Relaxed structures: I41/amd Sn(110) on I4/mmm Ba2SnO4(001)

5 cells of Sn(110) on 4 of Ba2SnO4(001), with [1-10] along [010]; the film is strained by +4.1% and +0.4% in the plane and −1.3% along its normal. The learned potential PET-MAD placed the film on the substrate, for up to three pairs of terminations. DFT then relaxed up to 6 Å on each side of the interface, with the rest of the substrate held and the rest of the film rigid, and the same atoms of each slab alone.

The interface (Ba24O48Sn42), relaxed in r2SCAN+rVV10:
114
Lattice="-8.2876 0 0 -4.1438 -8.2876 0 0 0 43.2" pbc="T T F"
O -8.292 -8.284 6.657
O -4.148 -8.284 6.657
O -8.292 -4.14 6.657
O -4.148 -4.14 6.657
Ba -10.359 -6.215 6.755
Ba -6.215 -6.215 6.755
Ba -6.215 -2.072 6.755
Ba -2.071 -2.072 6.755
Sn -8.291 -8.287 8.697
Sn -4.148 -8.287 8.697
O -8.29 -6.214 8.7
O -4.146 -6.214 8.7
Sn -8.291 -4.143 8.697
O -6.219 -4.143 8.699
Sn -4.147 -4.143 8.697
O -2.075 -4.143 8.699
O -8.29 -2.07 8.7
O -4.146 -2.07 8.7
O -6.219 0.001 8.699
O -2.075 0.001 8.699
Ba -10.364 -6.216 10.642
Ba -6.22 -6.216 10.642
Ba -6.22 -2.072 10.642
Ba -2.076 -2.072 10.642
O -8.288 -8.283 10.765
O -4.145 -8.283 10.765
O -8.288 -4.139 10.765
O -4.145 -4.139 10.765
O -10.36 -6.216 13.262
O -6.216 -6.216 13.262
O -6.216 -2.072 13.262
O -2.072 -2.072 13.262
Ba -8.288 -4.144 13.386
Ba -4.144 -4.144 13.386
Ba -4.144 0 13.386
Ba 0 0 13.386
Sn -10.36 -6.216 15.333
O -8.288 -6.216 15.333
Sn -6.216 -6.216 15.333
O -4.144 -6.216 15.333
O -6.216 -4.144 15.333
O -2.072 -4.144 15.333
O -8.288 -2.072 15.333
Sn -6.216 -2.072 15.333
O -4.144 -2.072 15.333
Sn -2.072 -2.072 15.333
O -6.216 0 15.333
O -2.072 0 15.333
Ba -8.288 -4.144 17.279
Ba -4.144 -4.144 17.279
Ba -4.144 0 17.279
Ba 0 0 17.279
O -10.36 -6.216 17.404
O -6.216 -6.216 17.404
O -6.216 -2.072 17.404
O -2.072 -2.072 17.404
O -12.404 -8.255 19.907
O -8.281 -4.123 19.881
O -4.108 -4.133 19.897
O -4.134 -0.035 19.9
Ba -10.354 -6.216 20.013
Ba -6.191 -6.22 20.038
Ba -6.196 -2.053 20.037
Ba -2.061 -2.063 20.041
O -8.267 -6.218 21.917
Sn -8.259 -4.122 21.928
O -6.183 -4.142 21.936
Sn -12.42 -8.284 21.979
O -6.197 -8.28 21.986
O -4.128 -6.206 21.997
Sn -4.132 -4.127 21.962
O -2.064 -4.115 21.971
O -8.265 -2.051 21.962
O -4.132 -2.069 22.028
O -6.198 -0.006 22.009
Sn -4.12 -0.011 21.964
Ba -10.298 -6.156 23.773
O -8.214 -4.125 23.942
O -8.214 -8.254 24.03
Ba -6.254 -6.17 24.009
Ba -6.237 -2.161 24.039
O -4.177 -4.124 24.055
Ba -2.015 -2.084 24.064
O -0.028 -0.048 24.063
Sn -8.725 -7.951 26.236
Sn -12.016 -7.854 26.279
Sn -3.776 -4.636 26.328
Sn -8.854 -4.775 26.686
Sn -3.476 -1.975 27.763
Sn -8.692 -2.058 28.001
Sn -6.246 -4.573 28.2
Sn -6.268 -7.545 28.435
Sn -10.388 -5.88 28.913
Sn -6.147 -0.657 28.885
Sn -4.408 -5.147 30.605
Sn -8.328 -7.071 30.711
Sn -8.453 -3.672 30.668
Sn -4.218 -2.126 30.716
Sn -0.299 -0.204 30.673
Sn -10.542 -7.721 32.709
Sn -6.398 -6.063 32.709
Sn -2.254 -4.406 32.709
Sn -6.398 -2.748 32.709
Sn -2.254 -1.091 32.709
Sn -4.326 -6.909 34.792
Sn -8.47 -5.252 34.792
Sn -4.326 -3.594 34.792
Sn -8.47 -1.936 34.792
Sn -4.326 -0.279 34.792
Sn -6.403 -7.72 36.744
Sn -10.547 -6.063 36.744
Sn -6.403 -4.405 36.744
Sn -2.259 -2.748 36.744
Sn -6.403 -1.09 36.744

The strained slab of I41/amd Sn(110) alone (Sn30), relaxed in r2SCAN+rVV10:
30
Lattice="-8.2876 0 0 -4.1438 -8.2876 0 0 0 23.04" pbc="T T F"
Sn -11.993 -7.484 6.504
Sn -7.852 -5.823 6.501
Sn -3.71 -4.17 6.504
Sn -7.853 -2.518 6.506
Sn -3.705 -0.861 6.506
Sn -6.05 -7.558 8.364
Sn -10.191 -5.9 8.366
Sn -6.048 -4.246 8.369
Sn -1.904 -2.591 8.371
Sn -6.049 -0.933 8.366
Sn -8.203 -7.286 10.533
Sn -4.058 -5.63 10.534
Sn -8.2 -3.972 10.537
Sn -4.058 -2.312 10.536
Sn -8.203 -0.653 10.533
Sn -10.508 -7.52 12.505
Sn -6.364 -5.863 12.505
Sn -2.22 -4.205 12.505
Sn -6.364 -2.548 12.505
Sn -2.22 -0.89 12.505
Sn -4.292 -6.709 14.587
Sn -8.436 -5.051 14.587
Sn -4.292 -3.394 14.587
Sn -8.436 -1.736 14.587
Sn -4.292 -0.079 14.587
Sn -6.369 -7.52 16.54
Sn -10.513 -5.862 16.54
Sn -6.369 -4.205 16.54
Sn -2.225 -2.547 16.54
Sn -6.369 -0.89 16.54
